Relaxed surfaces of Ti2ZnAl (P4/mmm)

Miller indices refer to the conventional cell with roughly a = 2.8 Å, c = 7.9 Å. A slab's termination, or an adsorbate's site, needn't be the most stable one. Unless it was free, the lattice is the bulk crystal's, which may come from another functional.

A (001) slab (2 Al, 4 Ti and 2 Zn atoms, net moment 3.5 μB), relaxed in r2SCAN with the first 4 atoms held:
8
Lattice="2.8037 0 0 0 2.8037 0 0 0 28.8422" pbc="T T F"
Al 1.402 1.402 11.374
Ti 0 0 13.444
Zn 1.402 1.402 15.398
Ti 0 0 17.353
Zn 1.402 1.402 7.434
Ti 0 0 9.298
Al 1.402 1.402 19.389
Ti 0 0 21.31

A (102) slab (5 Al, 10 Ti and 5 Zn atoms, net moment 11.3 μB), relaxed in r2SCAN:
20
Lattice="2.8037 0 0 0 9.8092 0 0 0 23.9673" pbc="T T F"
Al 1.402 4.072 7.304
Ti 0 1.607 7.419
Zn 1.402 8.972 7.39
Ti 0 6.572 7.488
Ti 0 0.029 9.637
Al 1.402 2.521 9.67
Ti 0 5.008 9.704
Zn 1.402 7.422 9.692
Al 1.402 0.898 11.984
Ti 0 3.393 12.001
Zn 1.402 5.802 11.984
Ti 0 8.212 11.966
Ti 0 1.767 14.331
Zn 1.402 4.183 14.276
Ti 0 6.597 14.263
Al 1.402 9.084 14.298
Ti 0 0.189 16.548
Ti 0 5.033 16.479
Zn 1.402 2.633 16.578
Al 1.402 7.533 16.663

A (110) slab (6 Al, 12 Ti and 6 Zn atoms, net moment 11.9 μB), relaxed in r2SCAN:
24
Lattice="3.965 0 0 0 8.0485 0 0 0 24.6125" pbc="T T F"
Zn 1.983 0 7.439
Ti 0 1.983 7.404
Al 1.983 4.024 7.366
Ti 0 6.065 7.404
Zn 0 0 9.349
Ti 1.983 1.96 9.304
Al 0 4.024 9.305
Ti 1.983 6.089 9.304
Zn 1.983 0 11.293
Ti 0 1.974 11.332
Al 1.983 4.024 11.302
Ti 0 6.075 11.332
Zn 0 0 13.319
Ti 1.983 1.974 13.28
Al 0 4.024 13.311
Ti 1.983 6.075 13.28
Zn 1.983 0 15.263
Ti 0 1.96 15.308
Al 1.983 4.024 15.307
Ti 0 6.089 15.308
Zn 0 0 17.174
Ti 1.983 1.983 17.209
Al 0 4.024 17.246
Ti 1.983 6.065 17.209

A (203) slab (18 Al, 36 Ti and 18 Zn atoms, net moment 36.2 μB), relaxed in r2SCAN:
72
Lattice="2.8037 0 0 0 36.3239 0 0 0 25.882" pbc="T T F"
Zn 1.402 35.727 7.467
Al 1.402 30.831 7.925
Ti 0 33.353 7.853
Al 1.402 12.607 7.987
Ti 0 15.083 7.989
Ti 0 28.387 8.331
Ti 0 10.146 8.367
Zn 1.402 7.712 8.611
Zn 1.402 25.93 8.576
Ti 0 23.526 8.941
Ti 0 5.32 8.954
Al 1.402 2.798 9.06
Al 1.402 20.995 9.085
Ti 0 18.526 9.512
Ti 0 0.416 9.565
Zn 1.402 16.207 9.976
Zn 1.402 34.368 9.978
Ti 0 32.001 10.218
Ti 0 13.81 10.254
Al 1.402 11.346 10.484
Al 1.402 29.547 10.466
Ti 0 8.863 10.733
Ti 0 27.069 10.703
Zn 1.402 6.448 11.044
Zn 1.402 24.671 11.022
Ti 0 4.027 11.303
Ti 0 22.276 11.328
Al 1.402 19.801 11.61
Al 1.402 1.604 11.681
Ti 0 17.388 12.03
Ti 0 35.497 12.071
Zn 1.402 14.959 12.401
Zn 1.402 33.094 12.375
Ti 0 12.55 12.689
Ti 0 30.698 12.683
Al 1.402 10.051 12.941
Al 1.402 28.213 12.941
Ti 0 7.551 13.193
Ti 0 25.728 13.199
Zn 1.402 5.143 13.481
Zn 1.402 23.331 13.507
Ti 0 20.928 13.811
Ti 0 2.714 13.852
Al 1.402 18.497 14.201
Al 1.402 0.301 14.272
Ti 0 16.075 14.579
Ti 0 34.15 14.554
Zn 1.402 13.654 14.838
Zn 1.402 31.755 14.86
Ti 0 11.238 15.149
Ti 0 29.356 15.179
Al 1.402 8.756 15.398
Al 1.402 26.879 15.416
Ti 0 6.292 15.628
Ti 0 24.424 15.664
Zn 1.402 3.895 15.906
Zn 1.402 22.058 15.904
Ti 0 19.686 16.317
Ti 0 1.576 16.37
Al 1.402 17.304 16.822
Al 1.402 35.431 16.797
Ti 0 14.782 16.928
Ti 0 32.899 16.941
Zn 1.402 12.389 17.271
Zn 1.402 30.496 17.306
Ti 0 9.955 17.515
Ti 0 28.039 17.551
Ti 0 5.018 17.893
Al 1.402 7.495 17.895
Ti 0 23.073 18.029
Al 1.402 25.594 17.957
Zn 1.402 20.699 18.415
